Relaxed structures from a DFT study of an O vacancy near the interface of monoclinic HfO2(001) on amorphous SiO2

They can include metastable forms and reference structures, such as a clean host or a free molecule. Learned potentials proposed many of the starting structures, and made any amorphous part.

A periodic cell (Hf100O355Si78, charge +1, net moment 1 μB), relaxed in HSE06:
533
Lattice="11.5873 11.5557 0 -11.3424 11.5557 0 0 0 26.6217" pbc="T T T"
O -0.969 1.834 0.109
O 0.53 4.082 0.054
O 2.881 8.645 0.09
O -3.522 8.84 0.107
O 7.943 8.839 0.111
O -8.013 11.325 0.095
O 3.453 11.324 0.096
O -0.846 13.386 0.105
O 0.65 15.636 0.053
O 3.002 20.201 0.09
O 1.188 6.737 0.217
O 1.306 18.293 0.213
O -5.193 15.709 0.309
O 6.275 15.707 0.313
O -1.827 5.296 0.532
O 0.592 9.307 0.51
O -8.56 13.855 0.516
O 2.906 13.853 0.516
O -1.706 16.854 0.529
O 0.713 20.864 0.511
O -3.887 11.816 0.62
O 7.578 11.815 0.628
Hf -5.776 11.406 0.669
Hf 5.689 11.406 0.675
O -6.004 7.019 0.754
O 5.463 7.018 0.759
Hf 3.553 6.785 0.939
Hf 3.674 18.34 0.937
Hf -1.464 9.015 0.97
Hf -1.342 20.573 0.971
Hf 0.784 2.235 1.221
Hf -3.71 4.49 1.249
Hf 0.907 13.788 1.217
Hf -3.59 16.047 1.244
Hf -2.219 12.346 1.402
Hf 9.246 12.349 1.408
Hf 4.844 14.75 1.389
Hf -6.623 14.752 1.387
Hf -9.061 10.1 1.55
Hf 0.13 5.588 1.585
Hf 2.406 10.099 1.551
Hf 0.252 17.144 1.581
Hf -4.643 7.997 1.674
Hf 6.823 7.997 1.678
O 3.614 4.91 1.766
O -10.149 11.872 1.783
O 1.317 11.87 1.781
O -3.037 14.244 1.812
O 8.43 14.244 1.82
O 3.737 16.464 1.762
O -5.615 9.734 1.886
O 5.851 9.733 1.892
O -0.833 7.356 2.01
O -0.712 18.912 2.009
O -1.338 10.694 2.401
O 10.125 10.694 2.403
O -5.874 13.011 2.364
O 5.591 13.009 2.368
O 0.907 3.778 2.545
O -3.721 6.17 2.465
O 1.031 15.332 2.541
O -3.598 17.724 2.467
O -8.184 8.357 2.567
O 3.283 8.355 2.57
O -0.644 1.748 2.741
O -2.848 8.67 2.72
O 8.617 8.67 2.727
O -0.52 13.303 2.737
O 1.667 6.269 2.838
O -7.614 10.963 2.787
O 3.852 10.963 2.789
O -5.042 15.581 2.824
O 6.424 15.579 2.829
O 1.79 17.826 2.83
O -1.14 5.118 3.232
O -7.803 14.41 3.228
O 3.662 14.411 3.228
O -1.015 16.673 3.229
O 1.248 9.737 3.273
O -3.2 12.115 3.284
O 8.267 12.117 3.293
O 1.367 21.293 3.271
O -5.58 7.582 3.489
O 5.887 7.581 3.496
Hf 0.338 11.556 3.649
Hf 2.619 4.619 3.696
Hf -1.971 6.969 3.708
Hf -6.631 9.348 3.741
Hf 4.833 9.349 3.745
Hf -11.131 11.556 3.651
Hf -4.203 13.845 3.675
Hf 7.264 13.849 3.687
Hf 2.743 16.176 3.692
Hf -1.847 18.523 3.706
Hf -7.376 12.609 4.024
Hf 4.091 12.612 4.029
Hf 1.768 7.932 4.131
Hf -2.799 10.301 4.095
Hf 8.663 10.304 4.099
Hf -0.476 14.909 4.146
Hf 1.89 19.489 4.127
Hf -0.609 3.356 4.155
Hf -5.151 5.692 4.173
Hf -5.029 17.245 4.173
O -9.409 12.347 4.413
O 2.057 12.349 4.414
O -2.611 3.041 4.511
O 4.321 5.386 4.494
O -4.81 10.03 4.457
O 6.652 10.033 4.463
O -2.484 14.595 4.498
O 4.441 16.949 4.484
O -0.239 7.557 4.573
O -0.119 19.114 4.574
O -0.92 10.555 5.047
O -5.485 12.872 5.033
O 5.982 12.871 5.041
O 1.303 3.639 5.106
O -3.251 5.932 5.118
O 10.542 10.553 5.051
O 1.428 15.197 5.103
O -3.127 17.487 5.12
O 3.644 8.25 5.165
O -7.825 8.251 5.16
O -0.315 1.467 5.339
O -7.087 10.721 5.348
O -0.19 13.026 5.336
O 2.07 6.076 5.43
O -2.511 8.385 5.374
O 4.375 10.722 5.352
O -4.737 15.329 5.377
O 6.724 15.334 5.388
O 2.184 17.635 5.422
O -2.391 19.938 5.383
O 1.363 8.973 5.923
O -3.184 11.298 5.926
O 8.279 11.29 5.939
O -7.751 13.607 5.9
O 3.715 13.607 5.902
O 1.484 20.529 5.92
O -0.967 4.382 5.963
O -0.842 15.944 5.952
O -5.509 6.594 6.052
O 5.961 6.585 6.062
Hf 1.59 1.74 6.279
Hf -2.985 4.057 6.344
Hf -0.612 8.619 6.341
Hf -5.183 10.957 6.288
Hf 6.279 10.961 6.295
Hf 1.715 13.301 6.279
Hf -2.85 15.602 6.316
Hf -0.487 20.185 6.336
Hf 3.93 6.359 6.381
Hf 4.052 17.914 6.372
Hf -8.357 9.657 6.741
Hf 3.105 9.662 6.74
Hf -1.435 11.972 6.702
Hf 10.024 11.98 6.711
Hf -6.029 14.3 6.7
Hf 5.438 14.308 6.716
Hf 0.771 5.064 6.791
Hf -3.765 7.347 6.787
Hf 0.891 16.631 6.787
Hf -3.64 18.906 6.787
O -9.329 11.447 7.039
O 2.131 11.451 7.043
O -4.75 9.123 7.102
O 6.699 9.108 7.097
O -2.373 13.787 7.127
O 9.085 13.791 7.136
O 4.484 16.089 7.145
O 4.385 4.539 7.163
O -0.145 6.856 7.243
O -0.038 18.42 7.251
O -0.588 10.279 7.647
O -0.47 21.835 7.649
O 1.664 3.358 7.719
O -5.137 12.604 7.655
O 6.326 12.605 7.664
O 1.753 14.924 7.72
O -2.893 5.656 7.769
O -7.463 7.959 7.768
O 3.993 7.963 7.776
O -2.771 17.193 7.775
O 0.105 1.294 7.947
O -6.679 10.519 7.931
O 4.783 10.515 7.934
O -2.109 8.191 8.034
O 0.219 12.855 7.951
O -4.326 15.158 7.962
O 7.14 15.182 7.993
O 2.569 17.474 8.041
O 2.458 5.912 8.062
O -1.997 19.743 8.052
O 2.001 9.309 8.511
O -2.507 11.64 8.523
O 8.964 11.648 8.536
O -7.051 13.993 8.539
O 4.392 13.983 8.538
O 2.135 20.86 8.507
O -0.309 4.703 8.623
O -0.222 16.277 8.627
O -4.794 7.036 8.682
O 6.665 7.024 8.702
Hf -5.79 8.807 8.938
Hf 5.665 8.798 8.936
Hf -10.372 11.116 8.87
Hf 1.079 11.126 8.871
Hf -3.429 13.408 8.89
Hf 8.023 13.427 8.903
Hf 3.322 4.194 8.971
Hf 3.445 15.764 8.973
Hf -1.24 6.505 9.066
Hf -1.105 18.088 9.072
Hf -6.64 12.15 9.282
Hf 4.819 12.149 9.283
Hf -4.26 16.707 9.333
Hf 0.149 2.888 9.376
Hf -4.368 5.204 9.433
Hf 2.47 7.576 9.442
Hf -2.081 9.826 9.359
Hf 9.383 9.844 9.354
Hf 0.274 14.463 9.373
Hf 2.632 19.111 9.442
O -4.069 9.548 9.725
O 7.387 9.569 9.686
O -8.635 11.823 9.66
O 2.819 11.812 9.667
O -1.838 2.434 9.874
O 0.525 7.098 9.925
O -1.724 14.039 9.864
O 5.215 16.449 9.861
O -6.227 16.487 9.907
O 0.661 18.669 9.914
O -0.206 10.141 10.207
O -0.076 21.692 10.204
O 2.008 3.179 10.309
O -4.757 12.411 10.253
O 6.705 12.373 10.259
O 2.127 14.743 10.312
O -2.507 5.364 10.391
O -7.029 7.739 10.391
O 4.417 7.707 10.411
O 0.462 0.99 10.546
O -6.319 10.236 10.51
O 5.126 10.203 10.515
O 0.573 12.564 10.549
O 7.443 14.834 10.531
O -4.017 14.867 10.516
O -2.545 17.056 10.503
O 2.958 17.157 10.634
O 2.818 5.576 10.665
O -1.775 7.912 10.729
O -1.6 19.485 10.757
O 2.108 8.814 11.12
O -2.494 10.962 11.136
O -7.028 13.195 11.061
O 4.432 13.168 11.062
O 2.256 20.397 11.1
O 8.967 10.887 11.169
O -0.116 15.482 11.24
O -0.233 3.853 11.264
O -4.749 6.111 11.522
Hf -9.025 12.762 11.524
Hf 2.438 12.76 11.526
Hf -2.274 3.617 11.589
Hf 4.564 5.928 11.647
Hf 7.051 10.406 11.591
Hf -4.398 10.468 11.599
Hf -2.141 15.188 11.592
Hf 4.836 17.47 11.63
Hf 0.101 8.239 11.717
Hf 0.297 19.833 11.701
Hf -0.71 11.528 11.836
Hf 10.755 11.529 11.835
Hf 6.246 13.726 11.797
Hf -5.225 13.769 11.785
Hf -7.588 9.465 11.904
Hf 3.848 9.455 11.914
Hf 1.683 16.15 12.026
Hf 1.505 4.564 12.059
O 7.396 8.589 12.215
O -8.431 11.138 12.332
O 3.023 11.131 12.341
Hf -3.067 7.034 12.397
O -3.953 8.763 12.367
Hf -2.78 18.584 12.381
O -6.347 15.446 12.494
O 5.131 15.395 12.489
O 1.433 6.849 12.584
O 1.601 18.428 12.57
O -0.461 9.828 12.709
O -0.316 21.39 12.713
O -1.714 13.24 12.78
O 9.75 13.182 12.793
O 2.663 14.44 12.841
O 2.537 2.886 12.85
O 7.323 12.19 12.877
O -4.138 12.254 12.866
O -7.447 7.701 12.999
O 3.968 7.672 13.005
O 7.73 14.594 13.038
O -3.733 14.654 13.03
O -2.15 4.939 13.087
O -5.999 10.523 13.081
O 5.463 10.474 13.093
O -10.642 12.204 13.141
O 0.813 12.201 13.148
O -1.979 16.528 13.088
O -0.997 7.056 13.178
O -0.815 18.635 13.198
O 3.24 5.375 13.297
O 3.412 16.939 13.27
Si 4.119 14.645 13.542
Si -7.352 14.67 13.548
Si 2.668 6.87 13.619
O 4.897 13.132 13.591
O -6.552 13.173 13.588
Si 8.363 13.227 13.644
Si -3.1 13.284 13.64
Si 2.851 18.434 13.593
O 0.43 4.755 13.672
O 0.607 16.324 13.657
Si -0.919 5.569 13.95
Si -0.731 17.13 13.959
Si -6.3 11.624 14.23
Si 5.157 11.588 14.236
O 1.588 9.814 14.275
O -3.215 18.529 14.345
O 1.735 21.38 14.263
O -3.389 6.944 14.374
Si -10.628 11.284 14.463
Si 0.824 11.281 14.47
O 2.267 7.402 15.087
O -0.685 11.031 15.055
O 3.922 11.027 15.068
O 10.796 11.027 15.053
O -7.536 11.077 15.066
O 4.012 15.049 15.055
O -7.458 15.064 15.063
O 2.43 18.964 15.063
O 8.317 13.214 15.265
O -3.147 13.262 15.26
O -5.194 11.82 15.373
O 6.253 11.797 15.388
O -1.097 5.367 15.545
O -0.92 16.922 15.549
Si 1.749 20.361 15.537
Si 1.593 8.805 15.557
O -2.511 9.128 15.566
O 8.978 9.13 15.573
O -9.823 11.967 15.711
O 1.643 11.961 15.71
Si -3.235 7.675 15.785
Si -3.089 19.231 15.774
O 0.05 8.665 15.981
Si -1.126 9.795 16.021
O 0.205 20.216 15.965
Si -0.972 21.346 16.022
Si 7.009 12.934 16.235
Si -4.45 12.954 16.233
Si -8.555 11.137 16.301
Si 2.904 11.122 16.302
O 6.79 7.849 16.411
O -4.693 7.856 16.427
O -5.347 14.302 16.434
O 6.122 14.291 16.428
Si -6.741 15.142 16.496
Si 4.728 15.133 16.488
O -8.989 9.606 16.671
O 2.448 9.6 16.687
O 4.77 5.163 16.769
O 4.89 16.712 16.763
O -2.419 6.913 16.99
O -2.285 18.452 16.974
Si -1.213 5.847 17.083
Si -1.068 17.402 17.087
O 0.171 6.54 17.547
O -1.242 10.363 17.509
O 10.26 10.35 17.512
O -7.812 14.532 17.525
O 3.66 14.524 17.521
O 4.591 7.708 17.647
O -7.924 11.892 17.564
O 3.545 11.882 17.556
O 0.3 18.114 17.568
O -6.884 7.706 17.662
O -4.135 12.338 17.689
O 7.326 12.33 17.696
Si -5.378 8.319 17.797
Si 6.101 8.31 17.781
Si 4.21 6.153 17.928
O -5.139 9.904 17.878
O 6.336 9.895 17.87
Si 4.336 17.7 17.928
O 2.633 6.004 18.13
O 2.76 17.544 18.139
O -1.454 4.693 18.235
O -1.313 16.243 18.232
Si 3.208 13.244 18.376
Si -8.265 13.253 18.382
O 1.504 1.704 18.703
Si -4.431 11.092 18.716
Si 7.04 11.079 18.716
O 1.635 13.252 18.702
Si 1.207 6.37 18.769
Si 1.341 17.929 18.782
Si -1.403 10.607 19.083
Si 10.075 10.596 19.083
O 4.991 5.659 19.249
O -4.805 7.698 19.193
O 6.67 7.685 19.178
O 5.127 17.204 19.243
O -2.998 10.711 19.383
O 8.477 10.692 19.37
O -0.601 11.947 19.465
O 10.864 11.941 19.474
O 1.32 7.729 19.613
O 1.47 19.288 19.624
Si -0.748 4.388 19.696
O 0.658 5.191 19.724
O -7.368 13.292 19.704
O 4.11 13.275 19.695
Si -0.617 15.944 19.7
O 0.784 16.755 19.738
Si 0.392 1.476 19.863
O -0.716 9.399 19.918
O -5.519 11.4 19.864
O 5.957 11.379 19.871
Si 0.521 13.029 19.861
O -0.583 20.945 19.92
O -0.434 2.844 19.995
O -0.295 14.402 20
Si -5.312 6.43 20.055
Si 6.153 6.429 20.052
O -4.07 5.456 20.33
O -3.953 17.005 20.326
Si 0.727 8.925 20.492
O -9.64 10.138 20.46
O 1.822 10.128 20.455
Si 0.862 20.482 20.497
Si -6.52 12.349 20.692
Si 4.952 12.334 20.69
O -1.661 4.864 20.945
O -1.541 16.418 20.941
O -10.147 12.567 21.213
O 1.322 12.558 21.21
O -6.004 6.818 21.477
O 5.469 6.825 21.476
O -5.5 13.274 21.518
O 5.968 13.265 21.518
Si -3.13 5.011 21.563
Si -9.26 11.245 21.594
Si 2.207 11.234 21.589
O 3.812 11.539 21.557
O -7.656 11.552 21.563
Si -3.01 16.567 21.56
O 0.552 8.479 22.044
O 5.354 15.747 21.987
O -6.11 15.755 21.987
O 0.683 20.038 22.048
O 7.877 15.147 22.152
O -3.588 15.15 22.156
Si -5.089 14.56 22.377
Si 6.377 14.553 22.375
Si 5.036 5.704 22.56
Si 5.157 17.251 22.561
O -3.167 6.185 22.701
O -3.046 17.746 22.694
O -9.745 10.61 23.027
O 1.724 10.6 23.022
O 3.543 5.825 23.099
O 3.664 17.371 23.1
Si 0.753 9.325 23.405
Si 0.876 20.888 23.408
O -5.467 5.837 23.852
O -5.284 14.034 23.906
O 6.183 14.029 23.904
O -5.344 17.4 23.852
Si -4.073 6.602 23.993
O -0.68 9.805 23.954
Si -3.948 18.163 23.989
O -0.56 21.364 23.953
O -4.347 8.165 24.256
O 7.121 8.169 24.256
O -1.203 12.247 24.332
O 10.26 12.251 24.335
O -0.222 2.978 24.42
O 1.704 4.684 24.362
O -0.106 14.534 24.418
O 1.828 16.228 24.362
O -3.177 10.405 24.493
O 8.286 10.409 24.498
Si 3.216 5.174 24.552
O 1.339 8.399 24.594
O -7.813 12.985 24.59
O 3.655 12.982 24.59
Si 3.339 16.723 24.555
O 1.461 19.961 24.595
O -0.761 5.489 24.763
Si -1.651 10.758 24.799
Si 9.813 10.761 24.801
O -0.635 17.048 24.762
Si -6.538 13.986 24.899
Si 4.931 13.983 24.9
O -7.209 15.442 24.929
O 4.259 15.438 24.934
Si 0.332 4.354 25.066
Si 0.452 15.907 25.065
Si -0.369 1.608 25.211
Si -0.246 13.162 25.208
O -3.324 6.025 25.315
Si -4.185 9.41 25.291
Si 7.28 9.412 25.294
O -3.199 17.582 25.308
O 3.451 6.216 25.705
O -5.514 10.197 25.712
O 5.951 10.197 25.718
O -10.211 12.631 25.686
O 1.255 12.634 25.683
O 3.57 17.768 25.705
Si -1.783 6.205 25.78
Si -1.659 17.763 25.777
O -1.32 7.708 26.016
Si 2.892 12.65 25.982
Si -8.575 12.652 25.983
O -1.198 19.268 26.015
Si 1.384 8.214 26.191
Si 1.505 19.771 26.191
O -1.491 10.758 26.418
O 9.975 10.759 26.42
O -6.137 13.384 26.37
O 5.331 13.381 26.372
